Relaxed structures: Fm-3m Li3Sb(111) on P63/mmc MoTe2(0001)

4 cells of Li3Sb(111) on 7 of MoTe2(0001), with [01-1] along [5-4-10]; the film is strained by +1.7% and +1.7% in the plane and +0.1% along its normal. The learned potential PET-MAD placed the film on the substrate, for up to three pairs of terminations. DFT then relaxed up to 6 Å on each side of the interface, with the rest of the substrate held and the rest of the film rigid, and the same atoms of each slab alone.

The interface (72 Li, 28 Mo, 24 Sb and 56 Te atoms), relaxed in r2SCAN+rVV10:
180
Lattice="-1.7729 9.2123 0 -7.0916 -6.1415 0 0 0 64" pbc="T T F"
Te -7.097 -2.047 7.537
Te -3.551 -2.047 7.537
Te -5.324 1.024 7.537
Te -1.778 1.024 7.537
Te -7.097 4.094 7.537
Te -3.551 4.094 7.537
Te -1.778 7.165 7.537
Mo -7.099 -4.094 9.326
Mo -5.326 -1.023 9.326
Mo -1.78 -1.023 9.326
Mo -7.099 2.048 9.326
Mo -3.553 2.048 9.326
Mo -5.326 5.119 9.326
Mo -1.78 5.119 9.326
Te -7.098 -2.047 11.12
Te -3.552 -2.047 11.12
Te -5.325 1.023 11.12
Te -1.779 1.023 11.12
Te -7.098 4.094 11.12
Te -3.552 4.094 11.12
Te -1.779 7.165 11.12
Te -7.092 -4.094 14.598
Te -5.319 -1.024 14.598
Te -1.773 -1.024 14.598
Te -7.092 2.047 14.598
Te -3.546 2.047 14.598
Te -5.319 5.118 14.598
Te -1.773 5.118 14.598
Mo -7.092 -2.047 16.393
Mo -3.546 -2.047 16.393
Mo -5.319 1.024 16.393
Mo -1.773 1.024 16.393
Mo -7.092 4.094 16.393
Mo -3.546 4.094 16.393
Mo -1.773 7.165 16.393
Te -7.092 -4.094 18.189
Te -5.319 -1.024 18.189
Te -1.773 -1.024 18.189
Te -7.092 2.047 18.189
Te -3.546 2.047 18.189
Te -5.319 5.118 18.189
Te -1.773 5.118 18.189
Te -7.092 -2.047 21.718
Te -3.546 -2.047 21.718
Te -5.319 1.024 21.718
Te -1.773 1.024 21.718
Te -7.092 4.094 21.718
Te -3.546 4.094 21.718
Te -1.773 7.165 21.718
Mo -7.092 -4.094 23.513
Mo -5.319 -1.024 23.513
Mo -1.773 -1.024 23.513
Mo -7.092 2.047 23.513
Mo -3.546 2.047 23.513
Mo -5.319 5.118 23.513
Mo -1.773 5.118 23.513
Te -7.092 -2.047 25.309
Te -3.546 -2.047 25.309
Te -5.319 1.024 25.309
Te -1.773 1.024 25.309
Te -7.092 4.094 25.309
Te -3.546 4.094 25.309
Te -1.773 7.165 25.309
Te -5.305 5.127 28.747
Te -7.075 -4.096 28.77
Te -5.324 -1.028 28.764
Te -1.76 -1.021 28.769
Te -7.085 2.035 28.778
Te -3.541 2.044 28.785
Te -1.764 5.13 28.78
Mo -3.547 -2.041 30.549
Mo -7.088 -2.051 30.571
Mo -5.323 0.998 30.574
Mo -1.75 1.013 30.565
Mo -7.054 4.091 30.55
Mo -3.546 4.117 30.558
Mo -1.774 7.173 30.586
Te -7.056 -4.109 32.339
Te -3.537 2.053 32.321
Te -5.307 5.141 32.344
Te -5.318 -1.049 32.365
Te -1.783 -1.017 32.368
Te -7.075 2.05 32.364
Te -1.776 5.121 32.37
Li -6.324 -5.375 34.931
Li -3.634 2.281 35.058
Li -5.377 -2.616 35.33
Li -1.973 -0.061 35.269
Li -6.403 1.577 35.307
Li -2.62 5.024 35.296
Sb -5.458 4.239 36.236
Sb -1.032 2.72 36.263
Sb -4.501 -0.17 36.396
Sb -1.845 7.489 36.391
Li -2.769 -2.362 37.016
Li -7.191 -0.798 37.034
Li -6.297 -5.336 37.454
Li -3.636 2.339 37.514
Li -1.901 0.16 38.026
Li -6.345 1.726 38.054
Li -5.361 -2.661 38.224
Li -2.675 5 38.195
Li -0.989 2.803 39.127
Li -5.415 4.344 39.119
Li -4.499 -0.163 39.192
Li -1.848 7.502 39.187
Sb -2.753 -2.281 40.059
Sb -7.181 -0.744 40.061
Sb -6.285 -5.323 40.173
Sb -3.629 2.358 40.197
Li -5.404 -2.773 41.039
Li -1.858 0.298 41.039
Li -6.291 1.833 41.039
Li -2.745 4.904 41.039
Li -4.518 -0.214 41.983
Li -0.972 2.857 41.983
Li -5.404 4.392 41.983
Li -1.858 7.463 41.983
Li -6.291 -5.332 42.926
Li -2.745 -2.261 42.926
Li -7.177 -0.726 42.926
Li -3.631 2.345 42.926
Sb -5.404 -2.773 43.869
Sb -1.858 0.298 43.869
Sb -6.291 1.833 43.869
Sb -2.745 4.904 43.869
Li -4.518 -0.214 44.813
Li -0.972 2.857 44.813
Li -5.404 4.392 44.813
Li -1.858 7.463 44.813
Li -6.291 -5.332 45.756
Li -2.745 -2.261 45.756
Li -7.177 -0.726 45.756
Li -3.631 2.345 45.756
Li -5.404 -2.773 46.7
Li -1.858 0.298 46.7
Li -6.291 1.833 46.7
Li -2.745 4.904 46.7
Sb -4.518 -0.214 47.643
Sb -0.972 2.857 47.643
Sb -5.404 4.392 47.643
Sb -1.858 7.463 47.643
Li -6.291 -5.332 48.586
Li -2.745 -2.261 48.586
Li -7.177 -0.726 48.586
Li -3.631 2.345 48.586
Li -5.404 -2.773 49.529
Li -1.858 0.298 49.529
Li -6.291 1.833 49.529
Li -2.745 4.904 49.529
Li -4.518 -0.214 50.473
Li -0.972 2.857 50.473
Li -5.404 4.392 50.473
Li -1.858 7.463 50.473
Sb -6.291 -5.332 51.416
Sb -2.745 -2.261 51.416
Sb -7.177 -0.726 51.416
Sb -3.631 2.345 51.416
Li -1.87 0.265 52.317
Li -6.302 1.8 52.317
Li -5.387 -2.731 52.446
Li -2.727 4.946 52.446
Li -1.016 2.699 53.187
Li -5.448 4.234 53.187
Li -4.451 -0.022 53.292
Li -1.792 7.655 53.292
Li -2.741 -2.258 54.087
Li -7.173 -0.722 54.087
Li -6.257 -5.247 54.541
Li -3.597 2.43 54.541
Sb -1.865 0.267 55.123
Sb -6.297 1.802 55.123
Sb -5.362 -2.652 55.405
Sb -2.703 5.025 55.405
Li -4.441 -0.002 55.984
Li -1.782 7.675 55.984
Li -1.005 2.749 56.07
Li -5.437 4.284 56.07
Li -2.727 -2.215 56.537
Li -7.159 -0.68 56.537

The strained slab of Fm-3m Li3Sb(111) alone (72 Li and 24 Sb atoms), relaxed in r2SCAN+rVV10:
96
Lattice="-1.7729 9.2123 0 -7.0916 -6.1415 0 0 0 34.56" pbc="T T F"
Li -6.319 -5.421 6.487
Li -3.66 2.256 6.487
Li -5.374 -2.693 6.924
Li -2.714 4.984 6.924
Li -1.944 0.042 7.003
Li -6.377 1.578 7.003
Sb -1.028 2.689 7.643
Sb -5.46 4.225 7.643
Sb -4.513 -0.21 7.878
Sb -1.854 7.467 7.878
Li -2.782 -2.377 8.497
Li -7.214 -0.841 8.497
Li -6.297 -5.357 8.962
Li -3.638 2.32 8.962
Li -1.929 0.087 9.676
Li -6.361 1.622 9.676
Li -5.347 -2.619 9.803
Li -2.687 5.058 9.803
Li -1 2.774 10.58
Li -5.432 4.31 10.58
Li -4.506 -0.181 10.697
Li -1.846 7.496 10.697
Sb -2.761 -2.306 11.535
Sb -7.194 -0.771 11.535
Sb -6.295 -5.341 11.656
Sb -3.636 2.336 11.656
Li -5.417 -2.798 12.537
Li -1.871 0.273 12.537
Li -6.303 1.809 12.537
Li -2.757 4.879 12.537
Li -4.53 -0.239 13.48
Li -0.984 2.832 13.48
Li -5.417 4.367 13.48
Li -1.871 7.438 13.48
Li -6.303 -5.357 14.424
Li -2.757 -2.286 14.424
Li -7.19 -0.75 14.424
Li -3.644 2.32 14.424
Sb -5.417 -2.798 15.367
Sb -1.871 0.273 15.367
Sb -6.303 1.809 15.367
Sb -2.757 4.879 15.367
Li -4.53 -0.239 16.31
Li -0.984 2.832 16.31
Li -5.417 4.367 16.31
Li -1.871 7.438 16.31
Li -6.303 -5.357 17.254
Li -2.757 -2.286 17.254
Li -7.19 -0.75 17.254
Li -3.644 2.32 17.254
Li -5.417 -2.798 18.197
Li -1.871 0.273 18.197
Li -6.303 1.809 18.197
Li -2.757 4.879 18.197
Sb -4.53 -0.239 19.14
Sb -0.984 2.832 19.14
Sb -5.417 4.367 19.14
Sb -1.871 7.438 19.14
Li -6.303 -5.357 20.084
Li -2.757 -2.286 20.084
Li -7.19 -0.75 20.084
Li -3.644 2.32 20.084
Li -5.417 -2.798 21.027
Li -1.871 0.273 21.027
Li -6.303 1.809 21.027
Li -2.757 4.879 21.027
Li -4.53 -0.239 21.97
Li -0.984 2.832 21.97
Li -5.417 4.367 21.97
Li -1.871 7.438 21.97
Sb -6.303 -5.357 22.914
Sb -2.757 -2.286 22.914
Sb -7.19 -0.75 22.914
Sb -3.644 2.32 22.914
Li -1.883 0.24 23.814
Li -6.315 1.776 23.814
Li -5.399 -2.756 23.943
Li -2.74 4.921 23.943
Li -1.029 2.674 24.684
Li -5.461 4.21 24.684
Li -4.464 -0.047 24.79
Li -1.805 7.63 24.79
Li -2.753 -2.282 25.585
Li -7.185 -0.747 25.585
Li -6.269 -5.271 26.039
Li -3.61 2.406 26.039
Sb -1.878 0.242 26.621
Sb -6.31 1.778 26.621
Sb -5.375 -2.677 26.902
Sb -2.715 5 26.902
Li -4.454 -0.027 27.482
Li -1.794 7.65 27.482
Li -1.017 2.724 27.568
Li -5.449 4.26 27.568
Li -2.74 -2.24 28.034
Li -7.172 -0.704 28.034
